Relaxed point defects in ScIn3S6 (I41/amd)

Each is one defect in a periodic cell, named by the atoms that it adds and removes. Nearby atoms may have rearranged, and its site needn't be the most stable one. Unless it was free, the lattice is the bulk crystal's, which may come from another functional.

Sc in place of one S atom (In24S47Sc9, charge +1), relaxed in r2SCAN+rVV10:
80
Lattice="-7.5527 -7.5527 0 7.5527 -7.5527 0 -3.7763 -3.7763 16.3933" pbc="T T T"
S -1.769 -9.408 0.021
S 1.764 -9.414 0.021
S -1.811 -13.251 0.061
S 1.803 -13.254 0.064
Sc -0.005 -11.346 0.178
In -3.758 -9.457 1.473
In 3.751 -9.463 1.474
S 0.006 -3.59 2.539
S 0 -11.808 2.612
S 0.006 -7.266 2.559
In -1.791 -5.536 2.649
In 1.809 -5.54 2.634
In -1.499 -13.97 2.774
S -3.722 -11.526 2.779
S -3.592 -7.428 2.844
S 3.601 -7.434 2.846
In -6.048 -6.42 2.797
S -3.823 -3.976 2.781
Sc -7.557 -9.01 3.869
In -3.708 -11.152 5.341
In 3.699 -11.149 5.338
S -2.031 -5.528 5.322
S 2.036 -5.53 5.318
S -2.058 -13.225 5.37
S -5.493 -5.661 5.379
S -5.656 -9.332 5.525
S 5.661 -9.348 5.532
In -3.691 -7.573 5.488
In 3.697 -7.578 5.492
S -1.965 -9.387 5.623
S 1.958 -9.382 5.623
In -0.003 -13.162 6.735
In 0.003 -5.626 6.71
S -3.802 -11.196 8.098
S 3.802 -11.197 8.095
Sc -1.878 -16.963 8.247
S -7.542 -11.192 8.185
S -0.001 -11.193 8.203
Sc -5.664 -9.402 8.25
Sc -1.897 -9.412 8.208
Sc 1.906 -9.414 8.213
S -7.553 -7.618 8.196
S -3.785 -7.605 8.164
S 0.007 -7.613 8.17
S 3.796 -7.609 8.166
In -3.781 -13.15 9.644
In -3.782 -5.595 9.642
S -9.391 -9.427 10.758
S -5.703 -9.397 10.76
S -1.856 -9.397 10.753
S 1.837 -9.42 10.758
In -7.528 -11.155 10.903
In -0.029 -11.14 10.915
In -7.565 -7.664 10.893
In 0.007 -7.675 10.876
S -5.825 -13.193 11.027
S -1.739 -13.19 11.032
S 1.699 -13.177 10.99
S -1.705 -5.629 10.981
S -0.006 -14.918 13.54
S -7.531 -11.485 13.542
S -0.031 -11.489 13.55
S -0.003 -7.364 13.533
S 3.777 -11.32 13.642
In -5.555 -5.617 13.645
In -2.004 -5.624 13.637
In -5.492 -13.253 13.713
In -2.079 -13.252 13.711
S -3.783 -7.427 13.747
S -3.786 -11.374 13.811
S -3.782 -15.088 13.903
In -7.606 -9.43 14.92
In 0.052 -9.424 14.912
Sc 3.771 -11.224 16.066
Sc -3.779 -7.456 16.246
Sc -3.776 -11.272 16.361
S -5.56 -9.339 16.36
S -1.994 -9.334 16.353
S -5.557 -5.559 16.375
S -2.002 -5.558 16.371

Sc in place of one S atom (In24S47Sc9, charge +3), loosely relaxed in r2SCAN+rVV10:
80
Lattice="-7.5527 -7.5527 0 7.5527 -7.5527 0 -3.7763 -3.7763 16.3933" pbc="T T T"
Sc 0.004 -15.051 0.013
S 1.796 -13.147 0.05
S -1.783 -9.383 0.011
S 1.783 -9.397 0.005
Sc 0.009 -3.75 0.018
S -1.778 -1.849 0.047
S 1.785 -1.836 0.04
S -1.794 -13.153 0.078
S -1.79 -5.639 0.096
S 1.798 -5.646 0.116
In -3.783 -9.397 1.471
In 3.781 -9.403 1.467
S 0.009 -14.959 2.627
S 0.002 -11.318 2.587
S 0.001 -7.499 2.608
S 0.003 -3.82 2.631
In -1.798 -13.238 2.746
In 1.812 -13.232 2.721
In -1.776 -5.556 2.831
In 1.781 -5.56 2.835
S -3.723 -11.432 2.894
S -3.717 -7.362 2.878
S 3.723 -7.368 2.879
S -3.823 -3.878 2.897
Sc 0 -9.417 4.151
S -2.042 -13.123 5.391
S -1.979 -5.707 5.432
S 1.983 -5.708 5.432
S -5.511 -5.567 5.385
In -3.909 -11.257 5.53
In -3.768 -7.569 5.522
In 3.766 -7.576 5.52
In -3.648 -3.708 5.54
S -5.519 -9.365 5.635
S 5.518 -9.368 5.641
S -1.888 -9.435 5.73
S 1.886 -9.438 5.735
In 0.004 -13.186 6.78
In -0.004 -6.294 7.326
S -7.557 -11.229 8.146
S -3.786 -11.291 8.224
S 3.794 -11.285 8.231
Sc -5.712 -9.462 8.228
Sc -9.387 -9.446 8.232
S -3.72 -7.667 8.204
S 3.719 -7.662 8.205
S -7.542 -7.618 8.231
S 0.003 -11.166 8.261
Sc -2.011 -9.563 8.354
Sc 2.015 -9.562 8.361
In -3.774 -13.291 9.758
In -3.776 -5.741 9.755
S -1.855 -16.944 10.78
In -7.56 -11.117 10.796
S -5.689 -9.407 10.776
S -1.817 -9.363 10.809
S 1.824 -9.35 10.817
S -5.876 -13.193 11.031
In 0.012 -11.146 10.975
In -7.539 -7.695 10.976
S -1.689 -5.641 11.047
S -1.694 -13.179 11.056
S 1.712 -13.184 11.077
In -0.006 -7.66 11.14
S -7.56 -11.439 13.536
S 0.008 -14.898 13.608
S 0.006 -11.451 13.592
In -2.028 -13.176 13.695
In -5.532 -13.103 13.698
S -0.005 -7.331 13.674
In -5.505 -5.641 13.737
In -2.048 -5.573 13.723
S -3.809 -14.983 13.776
S -3.753 -11.301 13.796
S 3.751 -11.318 13.857
S -3.745 -7.454 13.861
In -7.522 -9.421 14.957
In -0.02 -9.423 14.995
Sc -3.782 -15.053 16.269
Sc -3.772 -11.275 16.291

Sc in place of one S atom (In24S47Sc9, charge +5), relaxed in r2SCAN+rVV10:
80
Lattice="-7.5527 -7.5527 0 7.5527 -7.5527 0 -3.7763 -3.7763 16.3933" pbc="T T T"
Sc 0.004 -15.065 0.027
S -1.771 -9.395 0.024
S 1.783 -9.401 0.014
S -1.792 -13.17 0.099
S 1.799 -13.164 0.076
S -1.773 -1.861 0.069
S 1.776 -1.857 0.075
S -1.776 -5.631 0.166
S 1.779 -5.636 0.182
In -3.765 -9.437 1.465
In 3.772 -9.438 1.464
S 0.007 -14.995 2.65
S 0.004 -11.326 2.644
S 0.003 -7.495 2.632
In -1.784 -13.265 2.739
In 1.799 -13.264 2.714
In -1.846 -5.628 2.826
In 1.852 -5.631 2.834
S 0.001 -3.839 2.826
S -3.698 -11.457 2.887
S -3.757 -7.429 2.932
S 3.763 -7.431 2.935
S -3.848 -3.904 2.887
Sc 0.001 -9.404 4.174
S -2.023 -13.203 5.407
S -5.531 -5.649 5.399
S -1.917 -5.609 5.41
S 1.919 -5.614 5.415
In -3.832 -11.323 5.509
In 3.752 -7.55 5.549
In -3.757 -7.547 5.547
In -3.726 -3.771 5.515
In -0.004 -3.674 5.475
S -5.562 -9.48 5.669
S 5.56 -9.481 5.674
S -1.947 -9.42 5.74
S 1.944 -9.421 5.747
In 0.004 -13.253 6.827
S -7.552 -11.257 8.091
S -3.853 -11.365 8.21
S 0.007 -11.191 8.242
S -3.731 -7.729 8.169
S 3.74 -7.727 8.172
S -3.695 -3.812 8.216
Sc -9.359 -9.494 8.337
Sc -5.741 -9.496 8.334
S -7.548 -7.645 8.285
Sc -2.072 -9.693 8.378
Sc 2.082 -9.688 8.387
In -3.792 -13.343 9.757
In -3.76 -5.796 9.758
S -9.398 -9.459 10.846
S -5.698 -9.474 10.842
S -1.813 -9.398 10.802
S 1.807 -9.387 10.811
S -5.886 -13.241 11.045
In -7.559 -11.176 10.966
In 0.006 -11.204 10.983
In -7.538 -7.726 11.028
S -1.705 -13.229 11.059
S 1.721 -13.231 11.082
S -1.687 -5.688 11.074
In -0.012 -7.703 11.242
S 0.014 -14.915 13.638
S -7.55 -11.471 13.616
S -0.004 -11.468 13.608
In -2.029 -13.189 13.704
In -5.514 -13.136 13.713
S -0.014 -7.352 13.74
In -5.515 -5.648 13.748
S -3.799 -15.005 13.802
S -3.756 -11.316 13.808
In -2.05 -5.604 13.756
S -3.757 -7.491 13.888
S -3.796 -3.801 13.868
In -0.03 -9.458 15.037
In -7.515 -9.419 15.001
Sc -3.775 -15.065 16.295
Sc -3.773 -11.296 16.3
Sc -3.772 -7.511 16.369

Sc in place of one S atom (In24S47Sc9, charge -1), relaxed in r2SCAN+rVV10:
80
Lattice="-7.5527 -7.5527 0 7.5527 -7.5527 0 -3.7763 -3.7763 16.3933" pbc="T T T"
Sc 0.034 -3.686 0.012
In -3.744 -9.335 1.439
In 3.762 -9.335 1.439
S 0.036 -14.935 2.536
S 0.036 -11.293 2.523
S 0.057 -7.37 2.5
S 0.018 -3.708 2.525
In -1.713 -13.096 2.697
In 1.804 -13.135 2.679
S 3.822 -7.244 2.743
In -1.713 -5.583 2.663
In 1.796 -5.507 2.721
S -3.708 -7.31 2.836
S -3.739 -3.859 2.756
S -3.693 -11.337 2.865
S 1.885 -9.405 5.027
S -1.973 -5.485 5.25
S -5.471 -5.59 5.335
S 2.13 -5.505 5.307
S -1.989 -13.069 5.386
In 3.636 -7.576 5.416
In 3.763 -11.097 5.472
S -5.339 -9.243 5.489
S 5.518 -9.226 5.493
In -3.53 -7.481 5.626
In -3.658 -11.108 5.671
S -1.594 -9.209 6.008
In 0.069 -13.081 6.736
In 0.015 -5.892 6.938
Sc 0.778 -8.768 7.097
S -7.562 -11.08 8.018
Sc 5.481 -9.486 7.994
Sc -5.647 -9.382 8.032
S -3.397 -4.075 7.987
S -0.112 -15.117 8.127
S -3.901 -11.279 8.209
S 3.102 -8.206 8.157
S 0.236 -11.031 8.26
S -3.766 -7.625 8.297
Sc -2.198 -9.578 8.495
Sc 2.459 -10.987 9.57
In -0.105 -7.5 10.008
S -1.97 -16.891 10.634
In -7.638 -11.26 10.707
S -5.868 -9.236 10.717
In -3.955 -15.052 10.788
In -0.142 -15.017 10.767
S -5.823 -13.202 10.871
S -1.915 -5.638 10.929
S -1.921 -13.194 10.964
S 1.831 -13.074 10.961
S -2.077 -9.373 11
In -3.87 -7.466 10.984
S 1.745 -9.362 11.228
In -0.268 -11.102 11.286
S -0.05 -7.296 13.431
S -0.011 -14.83 13.477
In -5.638 -13.123 13.501
S -7.574 -11.33 13.464
In -1.971 -5.552 13.533
In -2.086 -13.184 13.613
S -3.843 -14.991 13.743
In 1.981 -13.017 13.693
S -3.846 -7.363 13.732
S -3.814 -11.351 13.767
S -0.074 -11.417 13.818
S 3.805 -11.29 13.803
In -7.538 -9.323 14.863
In 0.014 -9.173 14.935
S -1.998 -13.155 16.339
S -5.583 -13.131 16.284
Sc -3.778 -11.251 16.335
S -5.549 -9.338 16.337
S -1.946 -5.589 16.308
Sc -3.732 -18.807 16.366
S -5.543 -16.917 16.379
S -1.963 -16.889 16.357
Sc -3.796 -15.015 16.383
S -1.982 -9.337 16.381
S -5.548 -5.587 16.361

Sc in place of one S atom (In24S47Sc9, charge +4, atomic moments summing to 0.7 μB), relaxed in r2SCAN+rVV10:
80
Lattice="-7.5527 -7.5527 0 7.5527 -7.5527 0 -3.7763 -3.7763 16.3933" pbc="T T T"
Sc 0.006 -15.068 0.024
S -1.773 -9.405 0.013
S 1.78 -9.411 0.008
S -1.79 -13.175 0.098
S 1.798 -13.167 0.069
S -1.785 -5.648 0.141
S -1.771 -1.866 0.054
S 1.775 -1.863 0.059
S 1.784 -5.65 0.162
In -3.77 -9.444 1.455
In 3.775 -9.447 1.453
S 0.01 -14.999 2.642
S 0.005 -11.339 2.619
S 0.004 -7.523 2.625
In -1.786 -13.269 2.749
In 1.806 -13.267 2.72
S 0.005 -3.88 2.715
In 1.849 -5.651 2.828
In -1.839 -5.648 2.821
S -3.705 -11.461 2.881
S -3.755 -7.435 2.897
S 3.766 -7.438 2.899
S -3.837 -3.909 2.882
Sc -0.003 -9.438 4.183
S -2.012 -13.192 5.404
S -5.54 -5.637 5.394
S -1.925 -5.644 5.411
S 1.927 -5.647 5.415
In -3.842 -11.336 5.521
In -3.739 -7.558 5.543
In 3.737 -7.563 5.543
In -3.715 -3.785 5.528
In -0.004 -3.666 5.466
S -5.542 -9.465 5.683
S 5.539 -9.465 5.688
S -1.925 -9.468 5.753
S 1.921 -9.466 5.754
In 0.005 -13.211 6.825
S -3.862 -11.372 8.235
S -7.556 -11.233 8.184
S -3.726 -7.723 8.193
S 3.729 -7.72 8.194
S -3.693 -3.815 8.241
S 0.004 -11.183 8.286
Sc -5.739 -9.484 8.35
S -7.549 -7.624 8.276
Sc -2.088 -9.692 8.387
Sc 2.089 -9.684 8.388
Sc -9.365 -9.478 8.353
In -3.794 -13.362 9.78
In -3.756 -5.811 9.778
S -1.812 -9.375 10.813
S 1.811 -9.363 10.815
S -1.864 -16.963 10.869
In -7.56 -11.132 10.92
S -5.684 -9.426 10.865
In 0.01 -11.177 11
In -7.541 -7.701 11.013
S -5.886 -13.218 11.059
S -1.703 -13.206 11.069
S 1.72 -13.21 11.089
S -1.684 -5.667 11.084
In -0.009 -7.68 11.239
S 0.012 -14.911 13.639
S -7.555 -11.462 13.593
S 0.002 -11.468 13.614
In -2.027 -13.192 13.704
In -5.518 -13.128 13.708
S -0.009 -7.35 13.743
In -5.508 -5.656 13.74
In -2.05 -5.6 13.747
S -3.803 -15.004 13.794
S -3.751 -11.318 13.811
S 3.754 -11.348 13.867
S -3.749 -7.489 13.873
In -0.026 -9.458 15.035
In -7.521 -9.424 14.987
Sc -3.778 -15.074 16.285
Sc -3.774 -11.302 16.306
Sc -3.776 -7.525 16.377

In in place of one S atom (In25S47Sc8, charge +1), loosely relaxed in r2SCAN+rVV10:
80
Lattice="-7.5527 -7.5527 0 7.5527 -7.5527 0 -3.7763 -3.7763 16.3933" pbc="T T T"
Sc -0.016 -11.324 0.004
In 3.76 -9.363 1.448
In -3.768 -9.362 1.456
S 0.01 -15.064 2.546
S -0.004 -7.435 2.535
S 0.016 -3.762 2.522
S -0.007 -11.388 2.572
In -1.744 -5.583 2.623
In 1.755 -5.598 2.621
In -1.729 -13.237 2.678
In 1.732 -13.226 2.676
S -3.701 -11.414 2.806
S -3.847 -3.859 2.806
S -3.746 -7.337 2.867
S 3.75 -7.345 2.867
S -2.121 -5.466 5.217
S 2.126 -5.468 5.22
S -2.046 -13.142 5.373
In -3.67 -11.098 5.418
In 3.677 -11.095 5.42
S -5.498 -5.585 5.372
S -5.434 -9.331 5.606
S 5.442 -9.325 5.61
In -3.636 -7.557 5.562
In 3.642 -7.556 5.569
S -1.77 -9.296 5.942
S 1.777 -9.295 5.94
In 0.002 -5.417 6.518
In 0.005 -13.175 6.713
In 0.007 -7.96 7.422
S -7.547 -11.104 8.118
Sc -1.875 -16.93 8.178
S -3.916 -11.379 8.157
Sc -5.671 -9.374 8.176
S -7.551 -7.6 8.2
S -3.63 -3.829 8.157
S -3.632 -7.697 8.273
S 3.636 -7.698 8.276
S 0.004 -11.332 8.366
Sc -2.07 -9.792 8.548
Sc 2.079 -9.794 8.55
In -3.782 -13.284 9.76
In -3.771 -5.734 9.762
S -9.397 -9.465 10.734
S -5.702 -9.463 10.734
In 0.008 -7.833 10.672
In -7.549 -11.199 10.842
In -7.551 -7.752 10.949
S -5.9 -13.286 10.965
S -1.872 -9.537 10.987
S 1.881 -9.544 10.99
S -1.649 -5.734 10.958
S -1.716 -13.27 11.073
S 1.714 -13.268 11.073
In 0.001 -11.25 11.107
S 0.001 -7.417 13.445
S -7.556 -11.514 13.489
S -0.008 -14.958 13.558
In -2.014 -5.711 13.643
In -5.544 -13.262 13.663
In -2.08 -13.264 13.714
S -0.002 -11.563 13.666
In -5.491 -5.702 13.724
S -3.801 -15.094 13.823
S -3.804 -11.42 13.772
S -3.763 -7.532 13.798
S -3.754 -3.866 13.778
In -7.564 -9.482 14.879
In 0.015 -9.398 14.876
S -5.582 -13.2 16.35
S -1.949 -5.645 16.341
S -5.578 -16.998 16.384
S -1.972 -16.986 16.384
S -2.007 -13.203 16.385
Sc -11.312 -11.32 16.35
Sc -3.789 -11.312 16.358
S -5.579 -9.413 16.355
S -1.971 -9.424 16.355
Sc -3.756 -7.526 16.363
S -5.566 -5.649 16.391

In in place of one S atom (In25S47Sc8, charge +3), relaxed in r2SCAN+rVV10:
80
Lattice="-7.5527 -7.5527 0 7.5527 -7.5527 0 -3.7763 -3.7763 16.3933" pbc="T T T"
S -1.777 -13.264 0.05
S 1.775 -13.264 0.049
S -1.781 -9.447 0.004
S 1.777 -9.445 -0.001
S -1.806 -5.638 0.035
S 1.803 -5.638 0.031
In -3.791 -9.377 1.389
In 3.782 -9.375 1.39
S 0.003 -11.531 2.584
S -0.001 -7.468 2.57
S -0.002 -3.765 2.572
In -1.94 -13.033 2.684
In 1.939 -13.043 2.684
In -1.744 -5.666 2.721
In 1.745 -5.67 2.714
S -3.872 -11.394 2.832
S -3.85 -7.368 2.837
S 3.85 -7.364 2.836
S -3.684 -3.843 2.83
In -7.552 -8.755 3.695
S -2.041 -13.226 5.304
S -5.51 -5.675 5.306
S -2.061 -5.639 5.334
S 2.064 -5.637 5.333
In -3.785 -11.188 5.53
In 3.784 -11.189 5.523
In -3.769 -7.679 5.516
In 3.774 -7.677 5.518
S -5.666 -9.416 5.619
S -1.985 -9.442 5.598
S 1.987 -9.441 5.59
S 5.666 -9.418 5.614
In 0.001 -13.176 6.721
In 0.001 -5.639 6.717
S -7.55 -11.22 8.204
S -3.794 -11.223 8.169
S 0.007 -11.217 8.187
S 3.798 -11.227 8.163
Sc -1.887 -9.424 8.201
Sc 1.9 -9.42 8.193
S -7.554 -7.618 8.194
S -3.789 -7.628 8.167
S 0.007 -7.631 8.167
S 3.796 -7.62 8.168
Sc -1.874 -16.972 8.266
Sc -5.676 -9.418 8.271
In -3.78 -13.2 9.683
In -3.777 -5.651 9.675
S 1.857 -9.435 10.745
S -9.4 -9.438 10.782
S -5.72 -9.422 10.792
S -1.84 -9.428 10.753
In -7.55 -11.169 10.909
In 0.004 -11.152 10.896
In -7.571 -7.696 10.899
In 0.014 -7.713 10.869
S -5.844 -13.215 11.031
S -1.715 -13.202 11.03
S 1.693 -13.215 11.003
S -1.695 -5.673 10.999
S -0.032 -14.943 13.576
S -7.565 -11.517 13.564
S 0.003 -11.508 13.558
S 0.021 -7.399 13.561
In -5.546 -5.702 13.622
In -2.019 -5.715 13.61
S -3.777 -3.825 13.602
In -5.513 -13.222 13.66
In -2.055 -13.207 13.651
S -3.777 -15.083 13.817
S -3.789 -11.375 13.816
S -3.786 -7.505 13.799
In -7.546 -9.459 14.911
In -0.008 -9.456 14.911
Sc 3.776 -11.297 15.993
Sc -3.778 -15.104 16.314
Sc -3.778 -7.541 16.327
Sc -3.778 -11.307 16.358
S -5.515 -5.597 16.379
S -2.039 -5.6 16.371

In in place of one S atom (In25S47Sc8, charge +5), relaxed in r2SCAN+rVV10:
80
Lattice="-7.5527 -7.5527 0 7.5527 -7.5527 0 -3.7763 -3.7763 16.3933" pbc="T T T"
S 1.805 -13.224 0.026
Sc 0.007 -11.32 0.036
S -1.782 -9.419 0.038
S 1.802 -9.427 0.017
Sc -7.554 -7.563 0.046
S -1.794 -13.222 0.06
S -1.767 -5.663 0.104
S 1.77 -5.663 0.121
S -1.796 -1.907 0.056
S 1.791 -1.901 0.067
In -3.763 -9.432 1.501
In 3.766 -9.435 1.504
S 0.005 -15.081 2.642
S 0.014 -11.371 2.63
S 0.008 -7.525 2.595
In -1.694 -13.229 2.69
In 1.715 -13.237 2.655
In -1.83 -5.659 2.723
In 1.843 -5.66 2.731
S 0.004 -3.842 2.8
S -3.723 -11.494 2.901
S -3.785 -7.406 2.933
S 3.795 -7.411 2.937
S -3.818 -3.945 2.903
In -0.013 -7.772 5.047
S -2.022 -13.22 5.406
S -1.771 -5.764 5.399
S 1.792 -5.752 5.4
S -5.529 -5.67 5.397
In -0.006 -3.67 5.423
In -3.723 -11.316 5.483
In 3.685 -11.297 5.481
In -3.789 -7.582 5.543
In 3.789 -7.579 5.545
S -5.526 -9.564 5.643
S 5.513 -9.572 5.649
S -1.905 -9.326 5.798
S 1.89 -9.309 5.809
In 0.004 -13.178 6.851
S 0.001 -3.72 8.047
S -3.861 -11.389 8.163
S -7.551 -7.659 8.213
S -3.782 -7.724 8.182
S 3.783 -7.727 8.185
S -3.694 -3.833 8.164
S 0.001 -11.14 8.255
Sc -9.35 -9.516 8.334
Sc -5.753 -9.514 8.325
Sc -2.114 -9.678 8.403
Sc 2.112 -9.675 8.417
In -3.781 -13.351 9.758
In -3.771 -5.795 9.759
S -9.391 -9.481 10.83
S -5.693 -9.487 10.82
S -1.82 -9.394 10.823
S 1.812 -9.39 10.837
S -5.875 -13.251 11.036
S -1.696 -13.238 11.046
In -7.546 -11.191 10.988
In 0 -11.198 11.005
In -7.536 -7.73 10.977
S 1.708 -13.233 11.061
S -1.686 -5.691 11.052
In -0.01 -7.702 11.238
S 0.025 -14.95 13.594
S -7.533 -11.512 13.601
S -0.019 -11.509 13.599
In -2.032 -13.262 13.708
In -5.503 -13.204 13.731
S -0.022 -7.374 13.731
In -5.518 -5.671 13.74
S -3.753 -11.362 13.776
S -3.757 -7.514 13.849
In -2.053 -5.621 13.75
S -3.796 -15.047 13.851
S -3.8 -3.832 13.863
In -0.01 -9.491 15.009
In -7.528 -9.447 14.962
Sc -3.768 -11.344 16.241
Sc -3.775 -7.528 16.326

In in place of one S atom (In25S47Sc8, charge -1), loosely relaxed in r2SCAN+rVV10:
80
Lattice="-7.5527 -7.5527 0 7.5527 -7.5527 0 -3.7763 -3.7763 16.3933" pbc="T T T"
S -1.757 -9.559 0.01
Sc 0.048 -7.678 0.116
S -5.806 -5.831 0.126
S 1.83 -5.78 0.094
Sc 0.019 -3.886 0.059
S 1.823 -1.977 0.066
Sc -0.024 -0.13 0.093
S -1.726 -5.834 0.177
S -1.736 -2.003 0.165
In -3.735 -9.459 1.506
In 3.744 -9.467 1.504
S 0.053 -11.358 2.527
S -0.054 -15.063 2.672
In -1.712 -13.167 2.668
S 0.048 -7.635 2.667
S 0.065 -3.927 2.654
In 1.718 -13.266 2.752
S -3.753 -11.521 2.844
S 3.814 -7.397 2.842
In -1.68 -5.754 2.774
In 1.76 -5.772 2.766
S -3.769 -3.998 2.822
S -3.772 -7.421 2.881
S -2.052 -13.167 5.336
In 3.778 -11.128 5.403
S -2.077 -5.657 5.369
S -5.493 -5.641 5.369
S 2.095 -5.647 5.382
In -3.802 -11.12 5.458
In -3.809 -7.696 5.535
In 3.842 -7.682 5.48
S -5.656 -9.404 5.643
S -1.949 -9.403 5.602
S 1.96 -9.378 5.556
S 5.649 -9.436 5.582
In -0.013 -13.179 6.703
In 0.003 -5.595 6.673
S -3.801 -11.169 8.119
S 0.003 -11.162 8.123
S 3.747 -11.213 8.064
Sc 1.896 -9.375 8.12
S 0 -7.587 8.15
S 3.793 -7.59 8.147
S -7.551 -11.235 8.221
Sc -5.685 -9.404 8.247
Sc -1.899 -9.376 8.166
S -7.601 -7.61 8.196
S -3.793 -7.602 8.21
Sc -1.906 -1.913 8.153
In -3.902 -13.134 9.594
In -3.788 -5.55 9.653
S -2.015 -17.099 10.656
S -1.791 -9.408 10.714
S 1.894 -9.337 10.681
In -0.252 -15.208 10.798
In 0.103 -11.104 10.807
S -5.808 -9.438 10.774
In 0.009 -7.655 10.842
S 1.714 -13.119 10.919
S -1.846 -13.002 10.885
S -5.87 -13.172 11.046
In -7.646 -11.145 10.978
S -1.746 -5.67 11.044
In -2.206 -12.758 13.432
S -0.076 -11.374 13.469
In -7.442 -7.485 13.496
S 0.078 -7.436 13.531
S -7.601 -11.63 13.609
In -5.535 -13.26 13.714
In -5.441 -5.694 13.714
In -2.013 -5.74 13.737
S -3.541 -14.897 13.761
S -4.022 -11.222 13.911
S -3.609 -7.63 13.926
S -3.767 -3.888 13.899
In -0.048 -9.43 14.938
In -7.544 -9.612 15.106
S -1.868 -13.302 16.245
S -5.545 -17.036 16.354
Sc -3.69 -15.197 16.358

In in place of one S atom (In25S47Sc8, charge -3), loosely relaxed in r2SCAN+rVV10:
80
Lattice="-7.5527 -7.5527 0 7.5527 -7.5527 0 -3.7763 -3.7763 16.3933" pbc="T T T"
Sc -0.017 -11.397 0.009
Sc 0.014 -3.852 0.006
S -1.837 -13.276 0.084
S 1.727 -13.337 0.126
S -1.816 -9.482 0.06
S 1.76 -9.518 0.14
Sc 0.036 -7.64 0.092
S -1.735 -5.787 0.133
S 1.833 -5.731 0.085
S -1.77 -1.971 0.11
S 1.803 -1.93 0.058
Sc -0.046 -0.078 0.078
In 3.785 -9.461 1.519
In -3.784 -9.439 1.531
S -0.041 -11.428 2.629
S 0.036 -3.866 2.626
In -1.735 -13.275 2.738
In 1.682 -13.269 2.738
S -7.579 -7.577 2.667
S 0.015 -7.562 2.681
In -1.696 -5.699 2.74
In 1.733 -5.715 2.736
S -3.774 -11.519 2.843
S -3.785 -3.993 2.835
S -3.787 -7.388 2.874
S 3.776 -7.404 2.88
S -2.057 -13.203 5.379
In -3.769 -11.118 5.413
In 3.769 -11.122 5.405
S -5.508 -5.647 5.371
S -2.083 -5.648 5.356
S 2.086 -5.645 5.361
In -3.804 -7.691 5.504
In 3.797 -7.687 5.525
S -5.637 -9.416 5.574
S -1.928 -9.386 5.561
S 1.93 -9.392 5.567
S 5.631 -9.415 5.578
In -0.002 -5.632 6.649
In -0.004 -13.202 6.745
S -3.764 -11.187 8.038
S 3.77 -11.19 8.034
S -0.002 -11.175 8.137
Sc -1.886 -9.382 8.135
Sc 1.891 -9.389 8.143
S 0.006 -7.595 8.146
S -7.55 -11.25 8.155
Sc -5.664 -9.439 8.172
S -7.55 -7.639 8.218
S -3.777 -7.604 8.158
S 3.779 -7.607 8.171
Sc -1.885 -1.889 8.174
In -3.817 -13.088 9.606
In -3.726 -5.541 9.598
S -9.466 -9.601 10.647
S -5.633 -9.603 10.646
S -1.845 -9.384 10.669
S 1.84 -9.391 10.675
S 1.796 -13.077 10.849
S -1.791 -13.079 10.866
In -7.553 -11.204 10.911
In -0.006 -11.142 10.872
In -7.545 -7.761 10.888
In 0.001 -7.688 10.882
S -5.833 -13.228 11.017
S -1.715 -5.675 11.016
S 0.008 -11.231 13.465
S 0.005 -7.35 13.536
In 0 -14.835 13.57
In -2.086 -13.15 13.623
S -7.549 -11.563 13.575
In -5.454 -5.612 13.591
In -5.536 -13.221 13.726
In -2.006 -5.674 13.726
S -3.94 -15.114 13.911
S -3.815 -11.382 13.904
S -3.603 -7.569 13.906
S -3.732 -3.839 13.891
In -0.003 -9.357 14.921
In -7.554 -9.499 15.03

In in place of one S atom (In25S47Sc8, charge +2, atomic moments summing to 0.6 μB), loosely relaxed in r2SCAN+rVV10:
80
Lattice="-7.5527 -7.5527 0 7.5527 -7.5527 0 -3.7763 -3.7763 16.3933" pbc="T T T"
Sc 0.004 -15.092 0.003
S -1.792 -13.208 0.018
S 1.8 -13.206 0
Sc 0.003 -11.313 0.01
In -3.773 -9.391 1.469
In 3.772 -9.392 1.467
S 0.005 -3.795 2.547
S 0.008 -15.053 2.584
S 0.006 -11.365 2.581
S -0.002 -7.478 2.558
In -1.733 -5.628 2.625
In 1.736 -5.636 2.635
In -1.715 -13.211 2.691
In 1.729 -13.212 2.675
S -3.739 -11.455 2.813
S -3.807 -3.901 2.813
S -3.765 -7.354 2.859
S 3.77 -7.357 2.862
S -2.081 -5.583 5.256
S 2.085 -5.582 5.261
S -2.064 -13.16 5.368
In -3.804 -11.175 5.409
In 3.806 -11.179 5.411
S -5.488 -5.607 5.365
In -3.765 -7.622 5.497
In 3.763 -7.625 5.499
S -5.553 -9.397 5.625
S 5.552 -9.398 5.627
S -1.894 -9.385 5.775
S 1.896 -9.389 5.772
In 0 -5.386 6.595
In 0.002 -13.208 6.688
In 0.005 -8.135 6.945
Sc -1.869 -16.943 8.205
S -3.925 -11.387 8.168
S -7.548 -11.156 8.222
Sc -5.678 -9.385 8.205
S -3.655 -7.704 8.213
S 3.657 -7.706 8.215
S -7.552 -7.606 8.203
S -3.626 -3.837 8.168
S 0.002 -11.284 8.268
Sc -2.09 -9.771 8.412
Sc 2.095 -9.772 8.415
In -3.796 -13.326 9.753
In -3.758 -5.776 9.755
S -9.397 -9.42 10.757
S -5.701 -9.421 10.758
S -1.829 -9.42 10.853
S 1.835 -9.421 10.856
In -7.548 -7.696 10.94
S -5.887 -13.244 11.026
S -1.715 -13.211 11.042
S 1.716 -13.21 11.046
In 0.002 -11.188 11.014
In -7.549 -11.139 10.95
S -1.664 -5.685 11.023
In 0.003 -7.722 11.128
S -7.552 -11.489 13.547
S -0.003 -14.921 13.554
S -0.003 -11.515 13.587
S 0 -7.361 13.648
In -5.498 -13.19 13.713
In -2.065 -13.236 13.705
In -5.499 -5.664 13.714
In -2.057 -5.626 13.703
S -3.802 -15.057 13.822
S -3.767 -11.369 13.796
S -3.757 -7.486 13.803
S -3.789 -3.804 13.812
In 0.018 -9.458 14.941
In -7.564 -9.426 14.905
S -5.568 -13.196 16.388
S -1.979 -13.203 16.381
Sc -3.772 -11.32 16.382
S -5.569 -9.423 16.364
S -1.978 -9.429 16.381
Sc -3.769 -7.529 16.378
S -5.573 -5.648 16.389
S -1.974 -5.639 16.384
